Relaxed crystal structures

Ti5C2N3 (R-3m), relaxed in r2SCAN:
{"group": "R-3m", "cell": {"a": 3.018, "c": 37.029}, "sites": [["Ti", "3a", 0, 0, 0], ["Ti", "6c", 0, 0, 0.2007], ["Ti", "6c", 0, 0, 0.4], ["C", "6c", 0, 0, 0.0998], ["N", "6c", 0, 0, 0.301], ["N", "3b", 0, 0, 0.5]]}

Sc2Ti3C5 (R-3m), relaxed in r2SCAN:
{"group": "R-3m", "cell": {"a": 3.143, "c": 38.861}, "sites": [["Ti", "3a", 0, 0, 0], ["Ti", "6c", 0, 0, 0.1989], ["Sc", "6c", 0, 0, 0.4011], ["C", "6c", 0, 0, 0.1043], ["C", "6c", 0, 0, 0.3023], ["C", "3b", 0, 0, 0.5]]}

Ti5C3N2 (R-3m), relaxed in r2SCAN:
{"group": "R-3m", "cell": {"a": 3.029, "c": 37.237}, "sites": [["Ti", "3a", 0, 0, 0], ["Ti", "6c", 0, 0, 0.1995], ["Ti", "6c", 0, 0, 0.3996], ["N", "6c", 0, 0, 0.1002], ["C", "6c", 0, 0, 0.2992], ["C", "3b", 0, 0, 0.5]]}

Be2Al4BC3 (R-3m), relaxed in r2SCAN:
{"group": "R-3m", "cell": {"a": 3.313, "c": 33.066}, "sites": [["C", "3a", 0, 0, 0], ["B", "3b", 0, 0, 0.5], ["Al", "6c", 0, 0, 0.3032], ["C", "6c", 0, 0, 0.2452], ["Al", "6c", 0, 0, 0.4333], ["Be", "6c", 0, 0, 0.188]]}

Sc2Ti3CN4 (R-3m), relaxed in r2SCAN:
{"group": "R-3m", "cell": {"a": 3.067, "c": 37.833}, "sites": [["Ti", "3a", 0, 0, 0], ["Ti", "6c", 0, 0, 0.1987], ["Sc", "6c", 0, 0, 0.4005], ["N", "6c", 0, 0, 0.1016], ["N", "6c", 0, 0, 0.3017], ["C", "3b", 0, 0, 0.5]]}

ScTi4CN4 (R-3m), relaxed in r2SCAN:
{"group": "R-3m", "cell": {"a": 3.037, "c": 37.288}, "sites": [["Sc", "3a", 0, 0, 0], ["Ti", "6c", 0, 0, 0.1994], ["Ti", "6c", 0, 0, 0.4016], ["N", "6c", 0, 0, 0.1002], ["N", "6c", 0, 0, 0.2975], ["C", "3b", 0, 0, 0.5]]}

CaTi4CN4 (R-3m), relaxed in r2SCAN:
{"group": "R-3m", "cell": {"a": 3.051, "c": 38.541}, "sites": [["Ca", "3a", 0, 0, 0], ["Ti", "6c", 0, 0, 0.1981], ["Ti", "6c", 0, 0, 0.404], ["N", "6c", 0, 0, 0.1024], ["N", "6c", 0, 0, 0.2912], ["C", "3b", 0, 0, 0.5]]}

Sc2Ti3CN4 (R-3m), relaxed in PBEsol:
{"group": "R-3m", "cell": {"a": 3.045, "c": 37.545}, "sites": [["Ti", "3a", 0, 0, 0], ["Ti", "6c", 0, 0, 0.1988], ["Sc", "6c", 0, 0, 0.4005], ["N", "6c", 0, 0, 0.1017], ["N", "6c", 0, 0, 0.3017], ["C", "3b", 0, 0, 0.5]]}

ScTi4C2N3 (R-3m), relaxed in r2SCAN:
{"group": "R-3m", "cell": {"a": 3.048, "c": 37.522}, "sites": [["Sc", "3a", 0, 0, 0], ["Ti", "6c", 0, 0, 0.2], ["Ti", "6c", 0, 0, 0.4017], ["C", "6c", 0, 0, 0.101], ["N", "6c", 0, 0, 0.2982], ["N", "3b", 0, 0, 0.5]]}

ZrTi4C2N3 (R-3m), relaxed in PBEsol:
{"group": "R-3m", "cell": {"a": 3.051, "c": 37.406}, "sites": [["Zr", "3a", 0, 0, 0], ["Ti", "6c", 0, 0, 0.1995], ["Ti", "6c", 0, 0, 0.4026], ["C", "6c", 0, 0, 0.1016], ["N", "6c", 0, 0, 0.297], ["N", "3b", 0, 0, 0.5]]}

Sc2Ti2NbC2N3 (R-3m), relaxed in PBEsol:
{"group": "R-3m", "cell": {"a": 3.093, "c": 37.835}, "sites": [["Nb", "3a", 0, 0, 0], ["Sc", "6c", 0, 0, 0.2008], ["Ti", "6c", 0, 0, 0.399], ["N", "6c", 0, 0, 0.0979], ["C", "6c", 0, 0, 0.2989], ["N", "3b", 0, 0, 0.5]]}

Ti4NbC4N (R-3m), relaxed in r2SCAN:
{"group": "R-3m", "cell": {"a": 3.072, "c": 37.585}, "sites": [["Nb", "3a", 0, 0, 0], ["Ti", "6c", 0, 0, 0.2], ["Ti", "6c", 0, 0, 0.4013], ["C", "6c", 0, 0, 0.1017], ["C", "6c", 0, 0, 0.2984], ["N", "3b", 0, 0, 0.5]]}

Ti4NbC4N (Imm2), relaxed in r2SCAN:
{"group": "Imm2", "cell": {"a": 3.072, "b": 4.343, "c": 15.351}, "sites": [["Nb", "2a", 0, 0, 0], ["Ti", "2a", 0, 0, 0.2008], ["Ti", "2a", 0, 0, 0.3985], ["Ti", "2a", 0, 0, 0.6006], ["Ti", "2a", 0, 0, 0.8008], ["C", "2b", 0, 0.5, 0.0017], ["N", "2b", 0, 0.5, 0.1998], ["C", "2b", 0, 0.5, 0.3961], ["C", "2b", 0, 0.5, 0.6038], ["C", "2b", 0, 0.5, 0.7992]]}
